Relaxed structures: F-43m BN(111)B on P4bm Ba2TiSi2O8(100)

8 cells of BN(111)B on 1 of Ba2TiSi2O8(100), with [10-1] along [001]; the film is strained by +1.0% and −3.5% in the plane and +0.2% along its normal. The learned potential PET-MAD placed the film on the substrate, for up to three pairs of terminations. DFT then relaxed up to 6 Å on each side of the interface, with the rest of the substrate held and the rest of the film rigid, and the same atoms of each slab alone.

The interface (72 B, 10 Ba, 72 N, 40 O, 10 Si and 5 Ti atoms), relaxed in r2SCAN+rVV10:
209
Lattice="5.1564 0 0 0 8.5344 0 0 0 53.76" pbc="T T F"
O 2.986 4.751 7.008
Ba 5.014 3.492 7.747
Si 2.449 5.61 8.234
O 0.863 5.601 8.432
O 3.02 7.144 8.515
Ti 2.59 0.077 9.59
O 3.157 1.969 9.588
O 3.089 4.696 9.578
O 0.936 0.11 9.872
O 0.938 3.299 10.352
Si 2.534 3.327 10.351
Ba 0.015 5.88 10.839
O 3.285 7.959 11.205
O 3.176 3.444 11.853
Ba 0.011 1.587 12.155
Si 2.621 7.442 12.613
O 1.043 7.458 12.666
O 3.326 6.033 12.998
O 3.251 0 13.658
O 1.063 4.267 13.658
Ti 2.764 4.267 13.658
O 3.326 2.501 14.317
O 1.052 1.073 14.731
Si 2.644 1.093 14.751
Ba 5.144 7.056 15.136
O 3.326 4.926 15.424
O 3.326 0.659 16.159
Ba 5.144 2.789 16.447
Si 2.644 5.36 16.832
O 1.052 5.341 16.851
O 3.326 6.768 17.266
O 1.063 0 17.925
Ti 2.764 0 17.925
O 3.251 4.267 17.925
O 3.326 1.766 18.584
O 1.052 3.194 18.998
Si 2.644 3.174 19.018
Ba 5.144 5.745 19.403
O 3.326 7.875 19.691
O 3.326 3.608 20.426
Ba 5.144 1.478 20.714
Si 2.644 7.441 21.099
O 1.052 7.461 21.119
O 3.326 6.033 21.533
O 3.251 0 22.192
O 1.063 4.267 22.192
Ti 2.764 4.267 22.192
O 3.326 2.501 22.851
O 1.002 1.067 23.14
Si 2.581 1.139 23.206
Ba 5.146 6.913 23.584
O 3.276 4.633 24.174
O 3.153 0.932 24.726
Ba 5.14 2.72 25.003
O 0.916 5.142 25.33
O 2.989 6.809 25.37
Si 2.501 5.237 25.473
O 0.674 8.396 25.925
Ti 2.388 8.421 26.038
O 2.959 4.795 27.003
O 1.589 2.813 27.648
Ba 5.08 6.306 27.551
O 4.387 2.913 27.686
O 3.123 8.386 27.662
B 0.413 2.723 28.372
Si 2.936 3.652 28.375
B 3.043 8.382 29.04
N 0.451 2.59 29.845
N 1.806 4.737 29.831
N 1.844 0.465 29.93
N 4.247 0.466 29.942
N 3.034 2.684 29.925
N 4.294 4.761 29.874
N 0.477 6.891 29.923
N 3.055 6.998 29.912
B 1.759 6.218 30.318
B 1.785 1.914 30.385
B 4.291 1.915 30.386
B 0.462 4.087 30.353
B 4.35 6.221 30.383
B 0.472 8.289 30.361
B 3.054 4.102 30.524
B 3.05 8.319 30.704
N 1.757 1.95 31.988
N 4.332 1.95 31.989
N 0.47 4.079 31.967
N 3.045 4.088 32.04
N 1.768 6.205 31.989
N 4.333 6.214 32.002
N 0.47 8.35 32.002
N 3.046 8.341 32.131
B 0.469 1.242 32.514
B 1.75 3.381 32.522
B 4.342 3.381 32.522
B 0.474 5.513 32.503
B 3.047 5.524 32.534
B 1.738 7.626 32.55
B 3.046 1.261 32.555
B 4.358 7.633 32.556
N 0.47 1.26 34.101
N 3.048 1.26 34.101
N 1.759 3.393 34.101
N 4.337 3.393 34.101
N 0.47 5.527 34.101
N 3.048 5.527 34.101
N 1.759 7.661 34.101
N 4.337 7.661 34.101
B 1.758 0.555 34.626
B 4.336 0.555 34.626
B 0.469 2.689 34.626
B 3.047 2.689 34.626
B 1.758 4.822 34.626
B 4.336 4.822 34.626
B 0.469 6.956 34.626
B 3.047 6.956 34.626
N 1.759 0.549 36.191
N 4.337 0.549 36.191
N 0.47 2.682 36.191
N 3.048 2.682 36.191
N 1.759 4.816 36.191
N 4.337 4.816 36.191
N 0.47 6.949 36.191
N 3.048 6.949 36.191
B 1.758 1.978 36.715
B 4.336 1.978 36.715
B 0.469 4.111 36.715
B 3.047 4.111 36.715
B 1.758 6.245 36.715
B 4.336 6.245 36.715
B 0.469 8.378 36.715
B 3.047 8.378 36.715
N 1.759 1.971 38.28
N 4.337 1.971 38.28
N 0.47 4.105 38.28
N 3.048 4.105 38.28
N 1.759 6.238 38.28
N 4.337 6.238 38.28
N 0.47 8.372 38.28
N 3.048 8.372 38.28
B 0.469 1.266 38.805
B 3.047 1.266 38.805
B 1.758 3.4 38.805
B 4.336 3.4 38.805
B 0.469 5.534 38.805
B 3.047 5.534 38.805
B 1.758 7.667 38.805
B 4.336 7.667 38.805
N 0.47 1.26 40.37
N 3.048 1.26 40.37
N 1.759 3.393 40.37
N 4.337 3.393 40.37
N 0.47 5.527 40.37
N 3.048 5.527 40.37
N 1.759 7.661 40.37
N 4.337 7.661 40.37
B 1.758 0.555 40.895
B 4.336 0.555 40.895
B 0.469 2.689 40.895
B 3.047 2.689 40.895
B 1.758 4.822 40.895
B 4.336 4.822 40.895
B 0.469 6.956 40.895
B 3.047 6.956 40.895
N 1.759 0.549 42.459
N 4.337 0.549 42.459
N 0.47 2.682 42.459
N 3.048 2.682 42.459
N 1.759 4.816 42.459
N 4.337 4.816 42.459
N 0.47 6.949 42.459
N 3.048 6.949 42.459
B 1.758 1.978 42.984
B 4.336 1.978 42.984
B 0.469 4.111 42.984
B 3.047 4.111 42.984
B 1.758 6.245 42.984
B 4.336 6.245 42.984
B 0.469 8.378 42.984
B 3.047 8.378 42.984
N 4.337 1.998 44.535
N 1.758 6.265 44.535
N 1.758 1.991 44.559
N 0.47 4.128 44.556
N 3.046 4.129 44.556
N 4.336 6.258 44.559
N 0.468 8.396 44.556
N 3.048 8.396 44.556
B 1.757 3.427 44.994
B 4.335 7.694 44.994
B 0.476 1.289 45.095
B 3.039 1.289 45.094
B 4.336 3.439 45.096
B 0.461 5.556 45.094
B 3.055 5.556 45.095
B 1.758 7.706 45.096
N 0.422 1.322 46.664
N 3.094 1.32 46.658
N 1.757 3.439 46.72
N 4.334 3.416 46.66
N 0.515 5.588 46.658
N 3 5.589 46.664
N 1.756 7.683 46.66
N 4.335 7.707 46.72
B 4.336 0.658 46.849
B 1.758 4.926 46.849
B 0.416 2.723 46.858
B 3.096 2.72 46.857
B 0.518 6.987 46.857
B 2.994 6.99 46.858

The strained slab of F-43m BN(111)B alone (72 B and 72 N atoms), relaxed in r2SCAN+rVV10:
144
Lattice="5.1564 0 0 0 8.5344 0 0 0 30.72" pbc="T T F"
B 4.454 3.828 6.666
B 4.455 8.095 6.665
N 4.453 0.898 7.221
N 1.875 0.957 7.232
N 0.509 3.122 7.168
N 3.243 3.122 7.168
N 1.876 5.226 7.233
N 4.454 5.165 7.222
N 0.51 7.391 7.168
N 3.244 7.39 7.166
B 1.876 2.369 7.548
B 1.877 6.637 7.549
B 0.682 0.297 7.789
B 3.068 0.295 7.788
B 4.454 2.305 7.763
B 0.683 4.564 7.788
B 3.069 4.563 7.788
B 4.455 6.573 7.762
N 0.591 0.267 9.328
N 3.16 0.267 9.327
N 1.876 2.427 9.272
N 4.454 2.385 9.304
N 0.591 4.535 9.327
N 3.16 4.534 9.327
N 1.875 6.693 9.274
N 4.454 6.652 9.303
B 0.603 1.706 9.826
B 3.148 1.706 9.826
B 1.875 3.827 9.84
B 4.454 3.834 9.832
B 0.602 5.973 9.826
B 3.149 5.973 9.826
B 1.875 8.094 9.839
B 4.454 8.101 9.831
N 0.586 1.715 11.394
N 3.164 1.715 11.394
N 1.875 3.848 11.394
N 4.454 3.848 11.394
N 0.586 5.982 11.394
N 3.164 5.982 11.394
N 1.875 8.116 11.394
N 4.454 8.116 11.394
B 1.875 1.01 11.918
B 4.453 1.01 11.918
B 0.586 3.144 11.918
B 3.164 3.144 11.918
B 1.875 5.277 11.918
B 4.453 5.277 11.918
B 0.586 7.411 11.918
B 3.164 7.411 11.918
N 1.875 1.004 13.483
N 4.454 1.004 13.483
N 0.586 3.137 13.483
N 3.164 3.137 13.483
N 1.875 5.271 13.483
N 4.454 5.271 13.483
N 0.586 7.404 13.483
N 3.164 7.404 13.483
B 0.586 0.299 14.008
B 3.164 0.299 14.008
B 1.875 2.433 14.008
B 4.453 2.433 14.008
B 0.586 4.566 14.008
B 3.164 4.566 14.008
B 1.875 6.7 14.008
B 4.453 6.7 14.008
N 0.586 0.292 15.573
N 3.164 0.292 15.573
N 1.875 2.426 15.573
N 4.454 2.426 15.573
N 0.586 4.559 15.573
N 3.164 4.559 15.573
N 1.875 6.693 15.573
N 4.454 6.693 15.573
B 0.586 1.721 16.097
B 3.164 1.721 16.097
B 1.875 3.855 16.097
B 4.453 3.855 16.097
B 0.586 5.989 16.097
B 3.164 5.989 16.097
B 1.875 8.122 16.097
B 4.453 8.122 16.097
N 0.586 1.715 17.662
N 3.164 1.715 17.662
N 1.875 3.848 17.662
N 4.454 3.848 17.662
N 0.586 5.982 17.662
N 3.164 5.982 17.662
N 1.875 8.116 17.662
N 4.454 8.116 17.662
B 1.875 1.01 18.187
B 4.453 1.01 18.187
B 0.586 3.144 18.187
B 3.164 3.144 18.187
B 1.875 5.277 18.187
B 4.453 5.277 18.187
B 0.586 7.411 18.187
B 3.164 7.411 18.187
N 1.875 1.004 19.752
N 4.454 1.004 19.752
N 0.586 3.137 19.752
N 3.164 3.137 19.752
N 1.875 5.271 19.752
N 4.454 5.271 19.752
N 0.586 7.404 19.752
N 3.164 7.404 19.752
B 0.586 0.299 20.276
B 3.164 0.299 20.276
B 1.875 2.433 20.276
B 4.453 2.433 20.276
B 0.586 4.566 20.276
B 3.164 4.566 20.276
B 1.875 6.7 20.276
B 4.453 6.7 20.276
N 0.584 0.317 21.849
N 3.165 0.316 21.848
N 4.453 2.453 21.828
N 0.586 4.583 21.848
N 3.163 4.584 21.849
N 1.875 6.72 21.828
N 1.874 2.445 21.851
N 4.452 6.713 21.851
B 1.874 3.881 22.286
B 4.452 8.149 22.286
B 0.593 1.744 22.388
B 3.156 1.744 22.387
B 4.452 3.894 22.388
B 0.578 6.011 22.387
B 3.171 6.011 22.388
B 1.874 8.161 22.388
N 0.539 1.777 23.956
N 3.21 1.775 23.951
N 1.873 3.894 24.012
N 4.451 3.87 23.953
N 0.632 6.042 23.951
N 3.117 6.044 23.956
N 1.873 8.138 23.953
N 4.451 8.161 24.012
B 4.453 1.113 24.142
B 3.213 3.175 24.15
B 1.875 5.38 24.142
B 0.634 7.442 24.15
B 0.533 3.178 24.151
B 3.111 7.445 24.151

The interface (72 B, 10 Ba, 72 N, 40 O, 10 Si and 5 Ti atoms), relaxed in r2SCAN+rVV10:
209
Lattice="5.1564 0 0 0 8.5344 0 0 0 56" pbc="T T F"
O 2.986 4.751 7.474
Ba 5.014 3.492 8.214
Si 2.449 5.61 8.7
O 0.863 5.601 8.899
O 3.02 7.144 8.981
O 3.089 4.696 10.044
Ti 2.59 0.077 10.056
O 3.157 1.969 10.054
O 0.936 0.11 10.338
O 0.938 3.299 10.818
Si 2.534 3.327 10.817
Ba 0.015 5.88 11.305
O 3.285 7.959 11.672
O 3.176 3.444 12.32
Ba 0.011 1.587 12.621
Si 2.621 7.442 13.08
O 1.043 7.458 13.133
O 3.326 6.033 13.465
O 3.251 0 14.124
O 1.063 4.267 14.124
Ti 2.764 4.267 14.124
O 3.326 2.501 14.783
O 1.052 1.073 15.197
Si 2.644 1.093 15.217
Ba 5.144 7.056 15.602
O 3.326 4.926 15.89
O 3.326 0.659 16.625
Ba 5.144 2.789 16.913
O 1.052 5.341 17.318
Si 2.644 5.36 17.298
O 3.326 6.768 17.732
O 1.063 0 18.391
Ti 2.764 0 18.391
O 3.251 4.267 18.391
O 3.326 1.766 19.05
O 1.052 3.194 19.465
Si 2.644 3.174 19.484
Ba 5.144 5.745 19.869
O 3.326 7.875 20.157
O 3.326 3.608 20.892
Ba 5.144 1.478 21.18
Si 2.644 7.441 21.566
O 1.052 7.461 21.585
O 3.326 6.033 21.999
O 3.251 0 22.658
O 1.063 4.267 22.658
Ti 2.764 4.267 22.658
O 3.326 2.501 23.318
O 1.018 1.1 23.659
Si 2.6 1.106 23.696
Ba 5.151 7.035 24.114
O 3.383 4.903 24.533
O 3.256 0.585 25.095
Ba 5.055 2.736 25.526
O 1.084 5.308 25.739
Si 2.66 5.283 25.947
O 3.215 6.752 26.488
O 0.932 8.449 26.528
Ti 2.595 0.046 26.764
O 3.227 4.26 27.168
O 3.096 1.691 27.512
O 0.922 3.316 27.702
Si 2.411 3.044 28.061
Ba 0.156 6.025 28.05
O 2.594 2.844 29.89
N 1.272 0.572 30.105
N 3.865 0.562 30.121
N 5.135 2.751 30.142
N 3.894 4.915 30.138
N 2.557 7.008 30.129
N 1.269 4.903 30.166
B 1.13 1.983 30.544
B 3.967 1.992 30.516
B 2.582 4.234 30.547
B 5.149 4.159 30.623
B 2.566 8.452 30.608
B 5.145 0.171 30.667
B 1.546 6.166 30.746
B 3.598 6.174 30.719
N 1.295 2.059 32.168
N 3.833 2.057 32.171
N 2.576 4.167 32.181
N 5.147 4.185 32.223
N 1.264 6.329 32.209
N 3.87 6.332 32.199
N 5.146 8.436 32.188
N 2.562 8.451 32.22
B 2.567 1.351 32.699
B 5.139 1.371 32.7
B 1.277 3.478 32.702
B 3.863 3.473 32.705
B 2.571 5.587 32.737
B 5.144 5.599 32.72
B 1.287 7.765 32.72
B 3.843 7.768 32.715
N 2.567 1.361 34.284
N 5.146 1.361 34.284
N 1.278 3.494 34.284
N 3.856 3.494 34.284
N 2.567 5.628 34.284
N 5.146 5.628 34.284
N 1.278 7.762 34.284
N 3.856 7.762 34.284
B 1.277 0.656 34.808
B 3.856 0.656 34.808
B 2.567 2.79 34.808
B 5.145 2.79 34.808
B 1.277 4.923 34.808
B 3.856 4.923 34.808
B 2.567 7.057 34.808
B 5.145 7.057 34.808
N 1.278 0.65 36.373
N 3.856 0.65 36.373
N 2.567 2.783 36.373
N 5.146 2.783 36.373
N 1.278 4.917 36.373
N 3.856 4.917 36.373
N 2.567 7.05 36.373
N 5.146 7.05 36.373
B 1.277 2.079 36.898
B 3.856 2.079 36.898
B 2.567 4.212 36.898
B 5.145 4.212 36.898
B 1.277 6.346 36.898
B 3.856 6.346 36.898
B 2.567 8.479 36.898
B 5.145 8.479 36.898
N 1.278 2.072 38.463
N 3.856 2.072 38.463
N 2.567 4.206 38.463
N 5.146 4.206 38.463
N 1.278 6.339 38.463
N 3.856 6.339 38.463
N 2.567 8.473 38.463
N 5.146 8.473 38.463
B 2.567 1.368 38.987
B 5.145 1.368 38.987
B 1.277 3.501 38.987
B 3.856 3.501 38.987
B 2.567 5.635 38.987
B 5.145 5.635 38.987
B 1.277 7.768 38.987
B 3.856 7.768 38.987
N 2.567 1.361 40.552
N 5.146 1.361 40.552
N 1.278 3.494 40.552
N 3.856 3.494 40.552
N 2.567 5.628 40.552
N 5.146 5.628 40.552
N 1.278 7.762 40.552
N 3.856 7.762 40.552
B 1.277 0.656 41.077
B 3.856 0.656 41.077
B 2.567 2.79 41.077
B 5.145 2.79 41.077
B 1.277 4.923 41.077
B 3.856 4.923 41.077
B 2.567 7.057 41.077
B 5.145 7.057 41.077
N 1.278 0.65 42.642
N 3.856 0.65 42.642
N 2.567 2.783 42.642
N 5.146 2.783 42.642
N 1.278 4.917 42.642
N 3.856 4.917 42.642
N 2.567 7.05 42.642
N 5.146 7.05 42.642
B 1.277 2.079 43.167
B 3.856 2.079 43.167
B 2.567 4.212 43.167
B 5.145 4.212 43.167
B 1.277 6.346 43.167
B 3.856 6.346 43.167
B 2.567 8.479 43.167
B 5.145 8.479 43.167
N 1.298 2.105 44.724
N 3.83 2.105 44.724
N 2.566 4.212 44.723
N 1.252 6.372 44.724
N 3.876 6.372 44.724
N 5.144 8.479 44.723
N 5.143 4.225 44.805
N 2.565 8.492 44.805
B 5.141 1.4 45.12
B 2.563 5.667 45.12
B 2.564 1.39 45.282
B 1.279 3.528 45.278
B 3.852 3.528 45.277
B 5.142 5.657 45.282
B 1.274 7.796 45.277
B 3.857 7.795 45.278
N 5.141 1.416 46.52
N 2.563 5.684 46.52
N 2.563 1.412 47.043
N 5.142 5.679 47.043
N 1.298 3.537 47.051
N 3.832 3.538 47.051
N 1.253 7.805 47.051
N 3.876 7.804 47.051
B 2.564 2.834 47.183
B 5.143 7.101 47.183
B 1.063 0.807 47.432
B 4.062 0.806 47.431
B 5.143 2.629 47.441
B 1.484 5.073 47.431
B 3.642 5.074 47.432
B 2.565 6.896 47.441
N 5.139 1.419 48.51
N 2.561 5.686 48.51

The strained slab of F-43m BN(111)B alone (72 B and 72 N atoms), relaxed in r2SCAN+rVV10:
144
Lattice="5.1564 0 0 0 8.5344 0 0 0 32" pbc="T T F"
N 1.294 0.582 6.814
N 3.857 0.582 6.815
N 5.154 2.751 6.814
N 1.277 4.848 6.816
N 3.869 4.848 6.816
N 2.575 7.016 6.818
B 5.154 0.156 7.305
B 1.03 1.896 7.307
B 4.123 1.896 7.308
B 5.152 4.167 7.294
B 2.573 4.421 7.307
B 1.542 6.163 7.309
B 3.609 6.163 7.309
B 2.575 8.435 7.292
N 1.305 2.057 8.849
N 3.843 2.052 8.85
N 2.575 4.157 8.86
N 5.152 4.179 8.9
N 1.268 6.322 8.852
N 3.88 6.325 8.851
N 2.575 8.444 8.898
N 5.154 8.427 8.858
B 2.572 1.334 9.376
B 5.154 1.341 9.391
B 1.276 3.482 9.378
B 3.872 3.479 9.378
B 2.576 5.606 9.392
B 5.151 5.604 9.374
B 1.294 7.749 9.378
B 3.856 7.75 9.378
N 2.575 1.357 10.952
N 5.153 1.357 10.952
N 1.286 3.49 10.952
N 3.864 3.49 10.952
N 2.575 5.624 10.952
N 5.153 5.624 10.952
N 1.286 7.758 10.952
N 3.864 7.758 10.952
B 1.285 0.652 11.477
B 3.863 0.652 11.477
B 2.574 2.786 11.477
B 5.152 2.786 11.477
B 1.285 4.919 11.477
B 3.863 4.919 11.477
B 2.574 7.053 11.477
B 5.152 7.053 11.477
N 1.286 0.645 13.042
N 3.864 0.645 13.042
N 2.575 2.779 13.042
N 5.153 2.779 13.042
N 1.286 4.913 13.042
N 3.864 4.913 13.042
N 2.575 7.046 13.042
N 5.153 7.046 13.042
B 1.285 2.075 13.566
B 3.863 2.075 13.566
B 2.574 4.208 13.566
B 5.152 4.208 13.566
B 1.285 6.342 13.566
B 3.863 6.342 13.566
B 2.574 8.475 13.566
B 5.152 8.475 13.566
N 1.286 2.068 15.131
N 3.864 2.068 15.131
N 2.575 4.202 15.131
N 5.153 4.202 15.131
N 1.286 6.335 15.131
N 3.864 6.335 15.131
N 2.575 8.469 15.131
N 5.153 8.469 15.131
B 2.574 1.363 15.656
B 5.152 1.363 15.656
B 1.285 3.497 15.656
B 3.863 3.497 15.656
B 2.574 5.631 15.656
B 5.152 5.631 15.656
B 1.285 7.764 15.656
B 3.863 7.764 15.656
N 2.575 1.357 17.221
N 5.153 1.357 17.221
N 1.286 3.49 17.221
N 3.864 3.49 17.221
N 2.575 5.624 17.221
N 5.153 5.624 17.221
N 1.286 7.758 17.221
N 3.864 7.758 17.221
B 1.285 0.652 17.745
B 3.863 0.652 17.745
B 2.574 2.786 17.745
B 5.152 2.786 17.745
B 1.285 4.919 17.745
B 3.863 4.919 17.745
B 2.574 7.053 17.745
B 5.152 7.053 17.745
N 1.286 0.645 19.31
N 3.864 0.645 19.31
N 2.575 2.779 19.31
N 5.153 2.779 19.31
N 1.286 4.913 19.31
N 3.864 4.913 19.31
N 2.575 7.046 19.31
N 5.153 7.046 19.31
B 1.285 2.075 19.835
B 3.863 2.075 19.835
B 2.574 4.208 19.835
B 5.152 4.208 19.835
B 1.285 6.342 19.835
B 3.863 6.342 19.835
B 2.574 8.475 19.835
B 5.152 8.475 19.835
N 1.305 2.101 21.392
N 3.837 2.101 21.393
N 2.573 4.208 21.391
N 1.259 6.368 21.393
N 3.884 6.368 21.392
N 5.152 8.475 21.391
N 5.151 4.221 21.473
N 2.573 8.488 21.473
B 5.149 1.396 21.788
B 2.571 5.663 21.788
B 1.286 3.524 21.946
B 3.86 3.524 21.946
B 1.281 7.791 21.946
B 3.865 7.791 21.946
B 2.571 1.386 21.95
B 5.149 5.653 21.95
N 5.149 1.412 23.189
N 2.571 5.68 23.189
N 2.571 1.408 23.711
N 1.305 3.533 23.719
N 3.839 3.534 23.719
N 5.149 5.675 23.711
N 1.261 7.801 23.719
N 3.884 7.8 23.719
B 2.572 2.83 23.851
B 5.15 7.097 23.851
B 1.071 0.803 24.1
B 4.07 0.802 24.099
B 5.15 2.625 24.11
B 1.491 5.069 24.099
B 3.649 5.07 24.1
B 2.572 6.892 24.11
N 5.147 1.415 25.179
N 2.569 5.682 25.179
